Relaxed crystal structures

PbPt3O7 (R-3), relaxed in r2SCAN:
{"group": "R-3", "cell": {"a": 8.202, "c": 17.25}, "sites": [["Pb", "6c", 0, 0, 0.1295], ["Pt", "18f", 0.7154, 0.5719, -0.0008], ["O", "18f", 0.5249, 0.62, -0.0562], ["O", "18f", 0.2577, 0.2068, -0.0599], ["O", "6c", 0, 0, 0.6094]]}

ZnPd3O7 (P-1), relaxed in r2SCAN:
{"group": "P-1", "cell": {"a": 8.024, "b": 8.028, "c": 5.848, "alpha": 113.5, "beta": 52.42, "gamma": 120.01}, "sites": [["Zn", "2i", 0.8636, 0.0311, 0.3356], ["Pd", "2i", 0.7159, 0.5733, 0.0001], ["Pd", "2i", 0.4251, 0.1456, 0.0044], ["Pd", "2i", 0.8602, 0.2855, -0.0035], ["O", "2i", 0.4402, 0.6418, 0.214], ["O", "2i", 0.2918, 0.9253, 0.2262], ["O", "2i", 0.0066, 0.4911, 0.2154], ["O", "2i", 0.1625, 0.2254, 0.2336], ["O", "2i", 0.7053, 0.0724, 0.2257], ["O", "2i", 0.8567, 0.7677, 0.2291], ["O", "2i", 0.5831, 0.3543, 0.2144]]}

ZnPt3O7 (P63), relaxed in r2SCAN:
{"group": "P6_3", "cell": {"a": 8.184, "c": 8.999}, "sites": [["Zn", "2b", "1/3", "2/3", 0.417], ["Zn", "2b", "1/3", "2/3", 0.0904], ["Pt", "6c", 0.0485, 0.2391, 0.2554], ["Pt", "6c", 0.6174, 0.0913, 0.2525], ["O", "6c", 0.8542, 0.2873, 0.3619], ["O", "6c", 0.5865, 0.87, 0.3679], ["O", "2a", 0, 0, 0.3628], ["O", "6c", 0.8088, 0.0451, 0.1481], ["O", "6c", 0.0829, 0.4661, 0.1404], ["O", "2b", "1/3", "2/3", 0.6409]]}

ZnMn3O7 (P63), relaxed in r2SCAN:
{"group": "P6_3", "cell": {"a": 7.517, "c": 9.362}, "sites": [["Zn", "2b", "1/3", "2/3", 0.436], ["Zn", "2b", "1/3", "2/3", 0.0401], ["Mn", "6c", 0.0502, 0.2409, 0.2506], ["Mn", "6c", 0.6142, 0.0857, 0.2476], ["O", "6c", 0.8533, 0.2913, 0.3555], ["O", "6c", 0.5932, 0.8743, 0.3589], ["O", "2a", 0, 0, 0.35], ["O", "6c", 0.8061, 0.0431, 0.1476], ["O", "6c", 0.078, 0.4631, 0.1409], ["O", "2b", "1/3", "2/3", 0.6424]]}

ZnPt3O7 (Pnma), relaxed in r2SCAN:
{"group": "Pnma", "cell": {"a": 37.559, "b": 3.127, "c": 4.671}, "sites": [["Zn", "4c", 0.7698, 0.25, 0.5679], ["Pt", "4c", 0.0359, 0.25, -0.0047], ["Pt", "4c", 0.8924, 0.25, 0.0153], ["Pt", "4c", 0.1788, 0.25, -0.0325], ["O", "4c", 0.9407, 0.25, 0.2093], ["O", "4c", 0.0842, 0.25, 0.1899], ["O", "4c", 0.2262, 0.25, 0.1822], ["O", "4c", 0.8021, 0.25, 0.2506], ["O", "4c", 0.1306, 0.25, 0.7768], ["O", "4c", 0.9876, 0.25, 0.8005], ["O", "4c", 0.8438, 0.25, 0.8198]]}

ZnPt3O7 (Pmn21), relaxed in r2SCAN:
{"group": "Pmn2_1", "cell": {"a": 3.133, "b": 18.335, "c": 4.572}, "sites": [["Zn", "2a", 0, 0.4601, 0.515], ["Pt", "2a", 0, 0.9386, 0.5368], ["Pt", "2a", 0, 0.2066, 0.0536], ["Pt", "2a", 0, 0.6476, 0.55], ["O", "2a", 0, 0.0278, 0.2799], ["O", "2a", 0, 0.8425, 0.7596], ["O", "2a", 0, 0.1103, 0.8314], ["O", "2a", 0, 0.3049, 0.2636], ["O", "2a", 0, 0.745, 0.3474], ["O", "2a", 0, 0.5498, 0.7654], ["O", "2a", 0, 0.3922, 0.831]]}

ZnPd3O7 (Pnma), relaxed in r2SCAN:
{"group": "Pnma", "cell": {"a": 36.732, "b": 3.061, "c": 4.772}, "sites": [["Zn", "4c", 0.7706, 0.25, 0.5957], ["Pd", "4c", 0.0359, 0.25, -0.0097], ["Pd", "4c", 0.8925, 0.25, 0.0308], ["Pd", "4c", 0.1786, 0.25, -0.0605], ["O", "4c", 0.9413, 0.25, 0.2203], ["O", "4c", 0.0847, 0.25, 0.1808], ["O", "4c", 0.2264, 0.25, 0.1513], ["O", "4c", 0.8033, 0.25, 0.2841], ["O", "4c", 0.1297, 0.25, 0.7548], ["O", "4c", 0.987, 0.25, 0.7995], ["O", "4c", 0.8432, 0.25, 0.8414]]}

ZnPt3O7 (Pmn21), relaxed in r2SCAN+U:
{"group": "Pmn2_1", "cell": {"a": 3.152, "b": 16.301, "c": 4.643}, "sites": [["Zn", "2a", 0, 0.546, 0.57], ["Pt", "2a", 0, 0.0678, 0.528], ["Pt", "2a", 0, 0.7968, 0.5269], ["Pt", "2a", 0, 0.3379, 0.5338], ["O", "2a", 0, 0.1662, 0.2653], ["O", "2a", 0, 0.9698, 0.7911], ["O", "2a", 0, 0.8951, 0.2659], ["O", "2a", 0, 0.6964, 0.7865], ["O", "2a", 0, 0.2387, 0.7862], ["O", "2a", 0, 0.4456, 0.3128], ["O", "2a", 0, 0.6193, 0.2508]]}

ZnPt3O7 (Pnma), relaxed in r2SCAN+U:
{"group": "Pnma", "cell": {"a": 35.313, "b": 3.139, "c": 4.663}, "sites": [["Zn", "4c", 0.7715, 0.25, 0.9363], ["Pt", "4c", 0.038, 0.25, 0.0082], ["Pt", "4c", 0.8867, 0.25, -0.023], ["Pt", "4c", 0.1753, 0.25, 0.527], ["O", "4c", 0.0881, 0.25, 0.2273], ["O", "4c", 0.8399, 0.25, 0.7235], ["O", "4c", 0.9879, 0.25, 0.795], ["O", "4c", 0.9366, 0.25, 0.1923], ["O", "4c", 0.1293, 0.25, 0.7784], ["O", "4c", 0.2251, 0.25, 0.3081], ["O", "4c", 0.8053, 0.25, 0.2541]]}

ZnPt3O7 (P2/m), relaxed in r2SCAN+U:
{"group": "P2/m", "cell": {"a": 34.627, "b": 3.142, "c": 4.642, "beta": 90.35}, "sites": [["Zn", "2n", 0.2106, 0.5, 0.4479], ["Zn", "2m", 0.2537, 0, 0.9476], ["Pt", "1a", 0, 0, 0], ["Pt", "2n", 0.0777, 0.5, 0.9944], ["Pt", "2m", 0.1549, 0, 0.9821], ["Pt", "2n", 0.3086, 0.5, 0.4853], ["Pt", "2m", 0.3722, 0, 0.9952], ["Pt", "2n", 0.436, 0.5, 0.4969], ["Pt", "1d", 0.5, 0, 0], ["O", "2m", 0.0524, 0, 0.1985], ["O", "2n", 0.0253, 0.5, 0.7966], ["O", "2n", 0.1304, 0.5, 0.1937], ["O", "2m", 0.1026, 0, 0.7877], ["O", "2m", 0.2064, 0, 0.1992], ["O", "2n", 0.1755, 0.5, 0.7648], ["O", "2n", 0.2579, 0.5, 0.7035], ["O", "2m", 0.2884, 0, 0.2669], ["O", "2m", 0.3249, 0, 0.734], ["O", "2n", 0.3554, 0.5, 0.2358], ["O", "2n", 0.3896, 0.5, 0.7569], ["O", "2m", 0.4185, 0, 0.2577], ["O", "2m", 0.4538, 0, 0.7351], ["O", "2n", 0.4822, 0.5, 0.2364]]}

ZnPt3O7 (Pmn21), relaxed in r2SCAN+U:
{"group": "Pmn2_1", "cell": {"a": 3.144, "b": 17.211, "c": 4.611}, "sites": [["Zn", "2a", 0, 0.4566, 0.082], ["Pt", "2a", 0, 0.9351, 0.5124], ["Pt", "2a", 0, 0.2173, 0.041], ["Pt", "2a", 0, 0.6544, 0.0462], ["O", "2a", 0, 0.0287, 0.2513], ["O", "2a", 0, 0.8344, 0.7477], ["O", "2a", 0, 0.1167, 0.8082], ["O", "2a", 0, 0.313, 0.2969], ["O", "2a", 0, 0.7491, 0.2967], ["O", "2a", 0, 0.5519, 0.8261], ["O", "2a", 0, 0.386, 0.7649]]}

ZnSn3O7 (Pmn21), relaxed in r2SCAN:
{"group": "Pmn2_1", "cell": {"a": 3.188, "b": 17.326, "c": 4.778}, "sites": [["Zn", "2a", 0, 0.5404, 0.55], ["Sn", "2a", 0, 0.0688, 0.522], ["Sn", "2a", 0, 0.7936, 0.5201], ["Sn", "2a", 0, 0.3441, 0.5266], ["O", "2a", 0, 0.1558, 0.2253], ["O", "2a", 0, 0.9827, 0.8212], ["O", "2a", 0, 0.8802, 0.2235], ["O", "2a", 0, 0.7029, 0.8038], ["O", "2a", 0, 0.2549, 0.812], ["O", "2a", 0, 0.4468, 0.2899], ["O", "2a", 0, 0.6103, 0.238]]}

ZnPt3O7 (R-3), relaxed in HSE06:
{"group": "R-3", "cell": {"a": 8.125, "c": 14.002}, "sites": [["Zn", "6c", 0, 0, 0.1133], ["Pt", "18f", 0.7162, 0.5741, 0.001], ["O", "18f", 0.5234, 0.6192, 0.0666], ["O", "18f", 0.252, 0.2044, 0.0729], ["O", "6c", 0, 0, 0.7402]]}
